Relaxed structures from a DFT study of As on P's site in free-standing monolayer phosphorene

They can include metastable forms and reference structures, such as a clean host or a free molecule. Learned potentials proposed many of the starting structures, and made any amorphous part.

A slab (AsP143), relaxed in HSE06:
144
Lattice="19.7035 0 0 0 27.4992 0 0 0 18" pbc="T T F"
P 1.645 2.694 7.943
P 4.931 2.711 7.88
P 8.211 2.716 7.86
P 11.493 2.716 7.86
P 14.773 2.711 7.879
P 18.059 2.694 7.942
P 0 4.158 7.924
P 3.281 4.173 7.895
P 6.568 4.185 7.873
P 9.852 4.186 7.865
P 13.136 4.185 7.873
P 16.423 4.173 7.895
P 1.641 7.288 7.9
P 4.926 7.295 7.888
P 8.21 7.299 7.882
P 11.494 7.299 7.882
P 14.777 7.295 7.888
P 18.063 7.288 7.9
P 0 8.758 7.901
P 3.281 8.76 7.898
P 6.567 8.767 7.891
P 9.852 8.768 7.889
P 13.137 8.767 7.89
P 16.423 8.76 7.897
P 1.642 11.87 7.906
P 4.925 11.871 7.903
P 8.21 11.872 7.901
P 11.494 11.872 7.901
P 14.779 11.871 7.903
P 18.062 11.87 7.905
P 0 13.339 7.906
P 3.283 13.339 7.906
P 6.567 13.34 7.903
P 9.852 13.341 7.902
P 13.137 13.34 7.903
P 16.421 13.339 7.905
P 1.642 16.446 7.901
P 4.926 16.446 7.9
P 8.21 16.445 7.899
P 11.494 16.445 7.899
P 14.778 16.446 7.9
P 18.062 16.446 7.901
P 0 17.915 7.896
P 3.284 17.914 7.896
P 6.568 17.914 7.894
P 9.852 17.914 7.893
P 13.136 17.914 7.894
P 16.42 17.914 7.895
P 1.643 21.025 7.881
P 4.927 21.024 7.879
P 8.209 21.025 7.877
P 11.494 21.025 7.877
P 14.777 21.024 7.879
P 18.06 21.025 7.881
P 0 22.493 7.875
P 3.286 22.494 7.878
P 6.568 22.494 7.871
P 9.852 22.493 7.87
P 13.136 22.494 7.872
P 16.418 22.494 7.878
P 1.649 25.616 7.879
P 4.92 25.623 7.879
P 8.209 25.609 7.858
P 11.495 25.609 7.858
P 14.784 25.623 7.879
P 18.055 25.616 7.879
P 0 27.073 7.921
P 3.282 27.097 7.898
P 6.571 27.083 7.865
P 9.852 27.079 7.852
P 13.133 27.083 7.865
P 16.422 27.097 7.898
P 6.589 0.409 9.94
P 9.852 0.41 9.927
P 13.115 0.409 9.94
P 8.22 1.881 9.933
P 11.484 1.881 9.933
P 9.852 4.998 9.946
P 6.572 23.323 9.946
P 9.852 23.323 9.943
P 13.132 23.323 9.946
P 1.648 24.779 9.947
P 8.212 24.793 9.938
P 11.492 24.793 9.938
P 18.056 24.779 9.947
P 3.316 0.425 9.979
P 16.388 0.425 9.979
P 1.715 1.93 10.036
P 4.959 1.881 9.954
P 14.745 1.881 9.954
P 17.988 1.93 10.035
P 0 5.002 9.989
P 3.293 5.002 9.97
P 6.572 4.999 9.953
P 13.132 4.999 9.953
P 16.411 5.002 9.97
P 1.647 6.467 9.978
P 4.933 6.471 9.963
P 8.213 6.468 9.955
P 11.491 6.468 9.955
P 14.771 6.471 9.963
P 18.057 6.467 9.977
P 0 9.577 9.979
P 3.285 9.577 9.977
P 6.569 9.578 9.972
P 9.852 9.578 9.971
P 13.135 9.578 9.972
P 16.419 9.577 9.977
P 1.642 11.046 9.982
P 4.926 11.046 9.979
P 8.21 11.047 9.977
P 11.494 11.047 9.977
P 14.778 11.046 9.978
P 18.061 11.046 9.981
P 0 14.161 9.983
P 3.284 14.161 9.983
P 6.568 14.161 9.981
P 9.852 14.161 9.98
P 13.136 14.161 9.981
P 16.42 14.161 9.982
P 1.642 15.63 9.981
P 4.926 15.63 9.98
P 8.21 15.63 9.979
P 11.494 15.63 9.979
P 14.778 15.63 9.98
P 18.062 15.63 9.981
P 0 18.744 9.97
P 3.285 18.745 9.969
P 6.569 18.744 9.968
P 9.852 18.745 9.966
P 13.135 18.744 9.968
P 16.419 18.745 9.969
P 1.642 20.213 9.962
P 4.927 20.213 9.961
P 8.21 20.214 9.959
P 11.494 20.214 9.959
P 14.776 20.213 9.961
P 18.061 20.213 9.962
P 0 23.316 9.95
P 3.293 23.314 9.956
P 16.411 23.314 9.956
P 4.929 24.79 9.953
P 14.775 24.79 9.953
As 0 0.357 10.148

A slab (AsP143, charge -1, net moment 1 μB), relaxed in r2SCAN+rVV10:
144
Lattice="19.7268 0 0 0 27.5215 0 0 0 18" pbc="T T F"
P 9.864 4.178 7.848
P 4.932 7.293 7.846
P 8.22 7.297 7.84
P 11.508 7.297 7.84
P 14.796 7.293 7.847
P 3.285 8.757 7.847
P 6.575 8.765 7.839
P 9.864 8.766 7.837
P 13.153 8.765 7.839
P 16.443 8.758 7.847
P 1.644 11.88 7.843
P 4.931 11.882 7.841
P 8.22 11.883 7.839
P 11.508 11.883 7.839
P 14.797 11.882 7.841
P 18.084 11.88 7.844
P 0 13.349 7.846
P 3.287 13.35 7.845
P 16.441 13.35 7.845
P 6.575 13.351 7.844
P 9.864 13.352 7.843
P 13.153 13.351 7.844
P 1.647 2.688 7.932
P 4.937 2.704 7.871
P 8.221 2.709 7.854
P 11.507 2.709 7.854
P 14.791 2.704 7.871
P 18.08 2.687 7.931
P 0 4.152 7.903
P 3.286 4.165 7.876
P 6.576 4.177 7.856
P 13.152 4.177 7.856
P 16.442 4.165 7.877
P 1.643 7.285 7.858
P 18.085 7.285 7.858
P 0 8.755 7.85
P 1.644 16.467 7.857
P 4.931 16.467 7.856
P 8.22 16.466 7.855
P 11.508 16.466 7.855
P 14.796 16.467 7.856
P 18.084 16.467 7.857
P 0 17.936 7.863
P 3.288 17.935 7.862
P 6.576 17.934 7.861
P 9.864 17.934 7.86
P 13.152 17.934 7.861
P 16.44 17.935 7.862
P 1.645 21.049 7.872
P 4.933 21.048 7.87
P 8.219 21.048 7.869
P 11.508 21.048 7.869
P 14.795 21.048 7.87
P 18.082 21.05 7.872
P 0.001 22.517 7.875
P 3.29 22.517 7.878
P 6.575 22.517 7.872
P 9.864 22.516 7.871
P 13.152 22.517 7.872
P 16.438 22.517 7.878
P 1.651 25.633 7.885
P 4.927 25.642 7.888
P 8.219 25.628 7.87
P 11.509 25.629 7.87
P 14.801 25.642 7.889
P 18.077 25.634 7.885
P 0.001 27.09 7.917
P 3.286 27.113 7.901
P 6.579 27.101 7.874
P 9.864 27.097 7.862
P 13.149 27.101 7.874
P 16.442 27.113 7.902
P 6.58 5.011 9.948
P 9.864 5.01 9.941
P 13.147 5.011 9.948
P 4.938 6.481 9.945
P 8.222 6.479 9.938
P 11.505 6.479 9.938
P 14.789 6.481 9.946
P 0.001 9.588 9.943
P 3.289 9.588 9.94
P 6.577 9.589 9.934
P 9.864 9.589 9.933
P 13.151 9.589 9.934
P 16.439 9.588 9.941
P 1.645 11.056 9.94
P 4.932 11.056 9.936
P 8.22 11.057 9.934
P 11.508 11.057 9.934
P 14.795 11.056 9.936
P 18.083 11.056 9.94
P 0.001 14.167 9.945
P 3.288 14.167 9.944
P 6.576 14.167 9.943
P 9.864 14.167 9.942
P 13.152 14.167 9.943
P 16.44 14.167 9.945
P 4.932 15.635 9.949
P 8.22 15.635 9.948
P 11.508 15.635 9.948
P 14.796 15.635 9.949
P 3.318 0.429 9.999
P 6.596 0.413 9.964
P 9.864 0.414 9.953
P 13.132 0.413 9.965
P 16.41 0.429 10
P 1.716 1.934 10.047
P 4.963 1.884 9.969
P 8.23 1.885 9.951
P 11.498 1.885 9.952
P 14.765 1.884 9.969
P 18.013 1.934 10.047
P 0 5.011 9.981
P 3.297 5.012 9.963
P 16.431 5.012 9.964
P 1.649 6.476 9.96
P 18.079 6.477 9.961
P 1.644 15.636 9.95
P 18.084 15.636 9.95
P 0 18.751 9.962
P 3.288 18.751 9.961
P 6.577 18.751 9.96
P 9.864 18.752 9.959
P 13.151 18.751 9.96
P 16.439 18.752 9.961
P 1.644 20.22 9.966
P 4.933 20.219 9.965
P 8.22 20.22 9.963
P 11.508 20.22 9.963
P 14.794 20.219 9.964
P 18.083 20.22 9.966
P 0 23.332 9.974
P 3.296 23.33 9.978
P 6.579 23.338 9.97
P 9.864 23.338 9.967
P 13.149 23.338 9.97
P 16.432 23.33 9.978
P 1.65 24.795 9.973
P 4.935 24.806 9.98
P 8.222 24.807 9.967
P 11.506 24.807 9.967
P 14.792 24.806 9.981
P 18.078 24.795 9.974
As 0.001 0.36 10.163

A slab (AsP143, charge -2), relaxed in r2SCAN+rVV10:
144
Lattice="19.7268 0 0 0 27.5215 0 0 0 18" pbc="T T F"
P 1.644 11.875 7.846
P 4.932 11.876 7.844
P 8.22 11.878 7.844
P 11.509 11.878 7.845
P 14.797 11.876 7.846
P 18.084 11.875 7.846
P 0.001 13.343 7.84
P 3.288 13.344 7.839
P 6.576 13.345 7.839
P 9.864 13.345 7.839
P 13.154 13.345 7.84
P 16.441 13.344 7.84
P 1.645 16.464 7.833
P 4.932 16.464 7.833
P 8.221 16.463 7.834
P 11.509 16.463 7.834
P 14.797 16.464 7.835
P 18.084 16.464 7.834
P 0.001 17.932 7.834
P 3.289 17.932 7.833
P 6.576 17.931 7.834
P 9.865 17.931 7.835
P 13.153 17.931 7.835
P 16.44 17.932 7.835
P 1.646 21.053 7.841
P 4.934 21.051 7.842
P 8.22 21.052 7.841
P 11.509 21.052 7.842
P 14.796 21.051 7.842
P 18.083 21.053 7.842
P 0.001 22.52 7.848
P 6.576 22.52 7.848
P 9.865 22.519 7.848
P 13.153 22.52 7.849
P 1.648 2.693 7.941
P 4.938 2.708 7.884
P 8.221 2.714 7.869
P 11.507 2.714 7.869
P 14.791 2.708 7.885
P 18.081 2.693 7.941
P 0.001 4.156 7.919
P 3.287 4.169 7.893
P 6.577 4.18 7.874
P 9.864 4.181 7.869
P 13.152 4.18 7.875
P 16.442 4.169 7.894
P 1.644 7.284 7.876
P 4.933 7.292 7.865
P 8.22 7.296 7.861
P 11.508 7.296 7.862
P 14.796 7.292 7.867
P 18.085 7.285 7.876
P 0.001 8.753 7.865
P 3.285 8.755 7.862
P 6.575 8.762 7.856
P 9.864 8.763 7.856
P 13.153 8.762 7.857
P 16.443 8.755 7.863
P 3.291 22.519 7.851
P 16.438 22.52 7.852
P 1.652 25.64 7.871
P 4.928 25.649 7.876
P 8.22 25.635 7.859
P 11.509 25.635 7.86
P 14.802 25.649 7.876
P 18.077 25.64 7.871
P 0.001 27.095 7.908
P 3.287 27.119 7.896
P 6.58 27.107 7.871
P 9.865 27.103 7.861
P 13.15 27.107 7.872
P 16.442 27.119 7.897
P 8.22 11.062 9.95
P 0.001 14.174 9.941
P 3.288 14.174 9.94
P 6.576 14.174 9.94
P 9.864 14.174 9.94
P 13.153 14.174 9.941
P 16.441 14.174 9.941
P 1.645 15.642 9.938
P 4.932 15.641 9.937
P 8.22 15.641 9.937
P 11.509 15.641 9.938
P 14.797 15.641 9.939
P 18.084 15.642 9.938
P 0.001 18.753 9.939
P 3.289 18.753 9.938
P 6.577 18.752 9.938
P 9.865 18.753 9.938
P 13.152 18.752 9.939
P 16.441 18.753 9.939
P 1.645 20.22 9.942
P 4.933 20.219 9.942
P 8.22 20.22 9.941
P 11.509 20.22 9.942
P 14.796 20.219 9.943
P 18.085 20.22 9.943
P 3.318 0.424 10.006
P 6.597 0.408 9.973
P 9.864 0.41 9.963
P 13.133 0.408 9.974
P 16.411 0.424 10.008
P 4.964 1.878 9.986
P 8.23 1.88 9.969
P 11.499 1.88 9.969
P 14.765 1.878 9.987
P 0.001 5.011 10.007
P 3.297 5.013 9.99
P 6.58 5.011 9.975
P 9.864 5.01 9.97
P 13.148 5.011 9.976
P 16.432 5.013 9.991
P 1.649 6.477 9.986
P 4.938 6.481 9.972
P 8.222 6.479 9.967
P 11.506 6.479 9.968
P 14.79 6.481 9.974
P 18.08 6.477 9.987
P 0.001 9.593 9.962
P 3.289 9.593 9.96
P 6.577 9.594 9.956
P 9.864 9.594 9.955
P 13.152 9.594 9.956
P 16.44 9.593 9.961
P 1.645 11.06 9.953
P 4.932 11.061 9.95
P 11.508 11.062 9.95
P 14.796 11.061 9.952
P 18.084 11.06 9.954
P 0.001 23.329 9.957
P 3.296 23.327 9.961
P 6.579 23.335 9.955
P 9.865 23.335 9.954
P 13.15 23.335 9.956
P 16.433 23.327 9.963
P 1.65 24.791 9.963
P 4.935 24.801 9.97
P 8.222 24.803 9.958
P 11.507 24.803 9.959
P 14.794 24.802 9.971
P 18.079 24.791 9.963
P 1.716 1.928 10.059
P 18.013 1.928 10.06
As 0.001 0.356 10.167

A slab (AsP143, charge -2, net moment 2 μB), relaxed in r2SCAN+rVV10:
144
Lattice="19.7268 0 0 0 27.5215 0 0 0 18" pbc="T T F"
P 9.865 8.762 7.84
P 13.147 8.759 7.848
P 1.64 11.875 7.824
P 4.93 11.879 7.829
P 8.225 11.877 7.821
P 11.504 11.877 7.819
P 14.795 11.879 7.829
P 18.088 11.875 7.826
P 0.001 13.345 7.814
P 3.282 13.344 7.82
P 6.579 13.344 7.82
P 9.865 13.348 7.81
P 13.147 13.345 7.818
P 16.444 13.343 7.822
P 1.64 16.469 7.813
P 4.931 16.471 7.82
P 8.225 16.468 7.812
P 11.504 16.467 7.81
P 14.794 16.471 7.819
P 18.088 16.469 7.814
P 0.001 17.94 7.816
P 3.283 17.937 7.822
P 6.58 17.935 7.822
P 9.865 17.939 7.813
P 13.146 17.936 7.821
P 16.443 17.936 7.824
P 1.641 21.058 7.838
P 4.932 21.06 7.845
P 8.225 21.058 7.838
P 11.504 21.057 7.836
P 14.793 21.06 7.845
P 18.087 21.059 7.84
P 0.002 22.528 7.848
P 9.865 22.527 7.846
P 4.936 2.71 7.904
P 8.226 2.712 7.882
P 11.503 2.711 7.88
P 14.789 2.71 7.904
P 0.001 4.156 7.926
P 3.281 4.168 7.907
P 6.58 4.178 7.888
P 9.865 4.182 7.874
P 13.146 4.179 7.886
P 16.445 4.167 7.908
P 1.64 7.281 7.871
P 4.932 7.291 7.869
P 8.225 7.292 7.857
P 11.503 7.291 7.854
P 14.793 7.291 7.868
P 18.089 7.281 7.873
P 0.002 8.752 7.852
P 3.28 8.752 7.856
P 6.579 8.758 7.85
P 16.446 8.751 7.857
P 3.285 22.526 7.857
P 6.58 22.525 7.855
P 13.147 22.526 7.853
P 16.441 22.525 7.859
P 1.647 25.642 7.882
P 8.225 25.639 7.872
P 11.504 25.638 7.87
P 18.082 25.643 7.884
P 4.926 25.654 7.895
P 14.799 25.654 7.895
P 0.002 27.1 7.918
P 3.281 27.121 7.914
P 6.583 27.109 7.89
P 9.865 27.108 7.871
P 13.143 27.109 7.888
P 16.446 27.121 7.916
P 1.643 2.691 7.953
P 18.085 2.691 7.955
P 3.284 9.599 9.946
P 6.581 9.601 9.94
P 9.865 9.599 9.947
P 13.146 9.6 9.941
P 16.442 9.6 9.944
P 1.641 11.067 9.939
P 4.931 11.064 9.928
P 8.225 11.068 9.933
P 11.504 11.069 9.935
P 14.794 11.064 9.928
P 18.088 11.066 9.937
P 0.002 14.174 9.924
P 3.283 14.176 9.917
P 6.58 14.177 9.914
P 9.865 14.173 9.922
P 13.146 14.176 9.916
P 16.443 14.177 9.915
P 1.64 15.644 9.921
P 4.931 15.64 9.912
P 8.225 15.643 9.917
P 11.504 15.643 9.92
P 14.794 15.64 9.912
P 18.088 15.643 9.919
P 0.002 18.75 9.933
P 9.865 18.749 9.931
P 3.283 18.752 9.926
P 6.581 18.751 9.923
P 13.146 18.75 9.925
P 16.443 18.753 9.924
P 1.64 20.22 9.941
P 4.932 20.215 9.932
P 8.225 20.218 9.937
P 11.504 20.219 9.939
P 14.793 20.215 9.932
P 18.088 20.219 9.939
P 3.312 0.427 10.022
P 6.599 0.412 9.987
P 9.865 0.411 9.985
P 13.127 0.411 9.988
P 16.415 0.428 10.02
P 4.961 1.878 9.997
P 8.234 1.883 9.986
P 11.495 1.883 9.988
P 14.764 1.879 9.997
P 0.001 5.016 10.019
P 3.292 5.019 9.996
P 6.584 5.018 9.98
P 9.865 5.015 9.982
P 13.142 5.017 9.981
P 16.434 5.02 9.994
P 1.644 6.484 9.991
P 4.937 6.485 9.97
P 8.227 6.486 9.97
P 11.502 6.486 9.972
P 14.788 6.485 9.969
P 18.084 6.483 9.989
P 0.001 9.597 9.954
P 0.002 23.327 9.97
P 3.29 23.327 9.968
P 6.583 23.335 9.959
P 9.865 23.332 9.966
P 13.144 23.334 9.961
P 16.436 23.328 9.966
P 1.645 24.792 9.979
P 4.933 24.798 9.978
P 8.226 24.802 9.973
P 11.502 24.803 9.975
P 14.792 24.798 9.978
P 18.084 24.791 9.977
P 1.711 1.932 10.079
P 18.018 1.931 10.077
As 0.002 0.357 10.19

A slab (AsP143), relaxed in rev-vdW-DF2:
144
Lattice="19.8523 0 0 0 27.2467 0 0 0 18" pbc="T T F"
P 8.273 2.667 7.841
P 11.58 2.667 7.841
P 6.618 4.16 7.845
P 9.926 4.161 7.837
P 13.234 4.16 7.844
P 1.653 7.191 7.848
P 4.963 7.2 7.834
P 8.272 7.205 7.827
P 11.58 7.205 7.826
P 14.889 7.2 7.833
P 18.199 7.191 7.848
P 0 8.686 7.835
P 3.304 8.688 7.831
P 6.616 8.697 7.822
P 9.926 8.698 7.82
P 13.236 8.697 7.821
P 16.548 8.688 7.831
P 1.654 11.738 7.817
P 4.962 11.739 7.814
P 8.271 11.741 7.812
P 11.581 11.741 7.812
P 14.89 11.739 7.814
P 18.199 11.738 7.817
P 0 13.232 7.814
P 3.307 13.233 7.812
P 6.616 13.234 7.81
P 9.926 13.235 7.809
P 13.236 13.234 7.81
P 16.545 13.233 7.812
P 1.654 16.281 7.811
P 4.963 16.28 7.81
P 8.272 16.279 7.808
P 11.581 16.28 7.808
P 14.89 16.28 7.81
P 18.198 16.281 7.811
P 0 17.775 7.814
P 3.309 17.774 7.813
P 6.617 17.773 7.811
P 9.926 17.773 7.81
P 13.235 17.773 7.811
P 16.544 17.774 7.813
P 1.656 20.823 7.823
P 4.964 20.821 7.821
P 8.271 20.822 7.82
P 11.581 20.822 7.82
P 14.888 20.821 7.821
P 18.196 20.823 7.823
P 0 22.315 7.831
P 3.311 22.316 7.834
P 6.617 22.316 7.828
P 9.926 22.314 7.826
P 13.235 22.316 7.827
P 16.541 22.316 7.834
P 8.271 25.359 7.837
P 11.581 25.358 7.837
P 6.62 26.856 7.849
P 9.926 26.852 7.836
P 13.232 26.856 7.849
P 1.658 2.642 7.927
P 18.195 2.642 7.927
P 4.969 2.662 7.86
P 14.883 2.661 7.86
P 0 4.131 7.897
P 3.306 4.146 7.868
P 16.547 4.146 7.868
P 1.661 25.368 7.855
P 4.957 25.373 7.858
P 14.895 25.374 7.859
P 18.191 25.369 7.856
P 0 26.849 7.908
P 3.307 26.871 7.881
P 16.545 26.872 7.881
P 6.618 9.479 9.945
P 9.926 9.479 9.943
P 13.234 9.478 9.945
P 1.655 10.97 9.946
P 4.963 10.971 9.942
P 8.272 10.972 9.939
P 11.58 10.972 9.939
P 14.889 10.971 9.942
P 18.198 10.97 9.946
P 0 14.012 9.938
P 3.309 14.011 9.937
P 6.617 14.011 9.935
P 9.926 14.011 9.934
P 13.235 14.011 9.935
P 16.544 14.011 9.937
P 1.654 15.505 9.936
P 4.963 15.504 9.935
P 8.272 15.504 9.934
P 11.58 15.504 9.934
P 14.889 15.504 9.935
P 18.198 15.505 9.936
P 0 18.545 9.941
P 3.309 18.545 9.94
P 6.619 18.543 9.939
P 9.926 18.544 9.937
P 13.234 18.543 9.938
P 16.543 18.545 9.94
P 1.655 20.038 9.945
P 4.965 20.037 9.944
P 8.272 20.037 9.942
P 11.58 20.037 9.942
P 14.887 20.037 9.944
P 18.198 20.038 9.944
P 3.342 0.405 10.012
P 6.639 0.387 9.973
P 9.926 0.388 9.96
P 13.213 0.387 9.973
P 16.51 0.405 10.013
P 4.998 1.884 9.985
P 8.282 1.884 9.964
P 11.57 1.884 9.965
P 14.854 1.884 9.985
P 0 4.944 10.004
P 3.319 4.946 9.985
P 6.622 4.945 9.967
P 9.926 4.944 9.96
P 13.23 4.945 9.966
P 16.533 4.946 9.985
P 1.659 6.435 9.981
P 4.97 6.441 9.964
P 8.275 6.439 9.956
P 11.578 6.439 9.955
P 14.882 6.441 9.963
P 18.193 6.435 9.98
P 0 9.477 9.954
P 3.309 9.477 9.951
P 16.543 9.477 9.951
P 0 23.076 9.96
P 3.318 23.072 9.966
P 6.621 23.081 9.957
P 9.926 23.081 9.954
P 13.231 23.081 9.957
P 16.535 23.072 9.966
P 1.661 24.562 9.965
P 4.967 24.574 9.975
P 8.274 24.576 9.961
P 11.579 24.576 9.96
P 14.886 24.573 9.975
P 18.191 24.562 9.966
P 1.732 1.937 10.069
P 18.121 1.938 10.069
As 0 0.335 10.192
